Relaxed surfaces of CoRuP2 (Pmn21)

Miller indices refer to the conventional cell with roughly a = 3.3 Å, b = 5.2 Å, c = 5.8 Å. A slab's termination, or an adsorbate's site, needn't be the most stable one. Unless it was free, the lattice is the bulk crystal's, which may come from another functional.

A (101) slab (8 Co, 16 P and 8 Ru atoms), relaxed in r2SCAN with the first 12 atoms held:
32
Lattice="5.2103 0 0 0 6.6596 0 0 0 24.9918" pbc="T T F"
Co 1.337 0.986 10.93
Co 3.873 4.316 10.93
Ru 3.93 1.453 11.201
Ru 1.28 4.783 11.201
P 0.314 2.841 12.004
P 4.896 6.171 12.004
P 2.267 1.208 12.987
P 2.943 4.538 12.987
Co 3.873 2.642 13.818
Co 1.337 5.972 13.818
Ru 1.28 3.11 14.089
Ru 3.93 6.439 14.089
P 2.946 0.918 7.411
P 2.264 4.248 7.411
Co 1.287 2.365 8.354
Co 3.923 5.695 8.354
Ru 3.814 2.905 8.535
Ru 1.397 6.235 8.535
P 4.894 0.945 9.018
P 0.316 4.275 9.018
P 2.26 2.849 10.218
P 2.951 6.179 10.218
P 0.236 1.231 14.864
P 4.975 4.561 14.864
P 2.968 3.047 15.969
P 2.243 6.377 15.969
Co 3.928 1.16 16.545
Co 1.283 4.49 16.545
Ru 1.271 1.697 16.763
Ru 3.94 5.026 16.763
P 4.76 2.986 17.643
P 0.45 6.316 17.643

A (001) slab (12 Co, 24 P and 12 Ru atoms), relaxed in r2SCAN with the first 20 atoms held:
48
Lattice="5.2103 0 0 0 6.6769 0 0 0 30.7867" pbc="T T F"
P 2.267 0 12.052
P 2.267 3.338 12.052
P 0.314 1.669 12.972
P 0.314 5.008 12.972
Co 3.873 0 13.71
Co 3.873 3.338 13.71
Ru 1.28 0 14.25
Ru 1.28 3.338 14.25
P 2.943 1.669 14.933
P 2.943 5.008 14.933
P 4.896 0 15.854
P 4.896 3.338 15.854
Co 1.337 1.669 16.591
Co 1.337 5.008 16.591
Ru 3.93 1.669 17.131
Ru 3.93 5.008 17.131
P 2.267 0 17.814
P 2.267 3.338 17.814
P 0.314 1.669 18.735
P 0.314 5.008 18.735
P 0.237 1.525 7.401
P 4.776 4.784 7.41
Ru 1.245 6.176 8.303
Co 3.933 0.127 8.39
Co 3.884 2.891 8.4
Ru 1.2 3.399 8.528
P 2.326 1.463 8.908
P 2.977 4.85 9.113
P 0.077 6.653 10.138
P 4.938 3.324 10.24
Co 1.316 1.763 10.926
Co 1.297 4.925 10.887
Ru 3.945 1.488 11.245
Ru 3.903 5.127 11.36
Co 3.886 0 19.406
Co 3.827 3.339 19.406
Ru 1.339 0 19.958
Ru 1.26 3.339 20.006
P 3.089 1.689 20.646
P 3.089 4.989 20.647
P 5.171 0.002 21.814
Co 1.638 1.372 22.324
Co 1.639 5.308 22.325
P 0.768 3.34 22.43
Ru 4.173 1.915 22.627
Ru 4.174 4.766 22.628
P 3.056 0.002 23.406
P 2.6 3.341 23.698

A (120) slab (10 Co, 20 P and 10 Ru atoms), relaxed in r2SCAN:
40
Lattice="5.7624 0 0 0 8.4693 0 0 0 24.1954" pbc="T T F"
P 3.571 2.908 7.336
P 5.288 7.316 7.329
Co 4.013 0.749 7.727
Ru 4.576 5.086 7.668
Ru 1.821 2.062 8.637
P 0.339 3.888 8.694
Co 1.097 6.39 8.667
P 2.324 8.189 8.674
P 5.391 1.405 9.187
P 3.144 5.622 9.234
Co 4.111 3.223 9.587
Ru 4.544 7.447 9.616
Ru 1.688 4.429 10.473
Co 1.159 0.297 10.567
P 2.385 2.171 10.837
P 0.435 6.425 10.828
P 3.188 8.095 11.329
P 5.249 3.877 11.363
Ru 4.557 1.451 11.489
Co 4.007 5.753 11.634
Co 1.126 2.885 12.561
Ru 1.675 7.187 12.706
P 2.368 4.761 12.832
P 0.307 0.543 12.866
P 3.317 2.214 13.368
P 5.266 6.467 13.358
Co 4.041 8.342 13.628
Ru 4.569 4.209 13.722
Ru 1.663 1.191 14.58
Co 1.23 5.415 14.609
P 0.263 3.017 14.961
P 2.51 7.233 15.008
P 5.205 0.449 15.521
Co 3.978 2.248 15.528
P 3.22 4.75 15.501
Ru 4.702 6.576 15.559
Ru 1.695 3.552 16.527
Co 1.132 7.889 16.468
P 2.407 1.323 16.866
P 0.69 5.73 16.86

A (011) slab (6 Co, 12 P and 6 Ru atoms), relaxed in r2SCAN with the first 10 atoms held:
24
Lattice="3.3385 0 0 0 7.7687 0 0 0 25.1829" pbc="T T F"
P 1.669 6.886 10.243
P 0 1.11 11.075
P 0 4.328 11.71
Ru 0 6.587 11.817
Ru 1.669 2.733 11.85
Co 0 0.958 13.378
Co 1.669 4.889 13.429
P 1.669 7.195 13.509
P 1.669 2.612 14.108
P 0 4.605 14.939
P 0 5.318 7.389
P 0 0.875 7.863
Ru 1.669 6.942 8.002
Ru 0 3.114 8.11
Co 1.669 1.332 9.586
P 1.669 3.651 9.563
Co 0 5.281 9.583
Ru 0 2.342 15.696
Ru 1.669 6.193 15.689
P 0 0.08 15.753
Co 1.669 0.618 17.147
Co 0 4.501 17.199
P 1.669 2.888 17.464
P 1.669 5.989 17.961
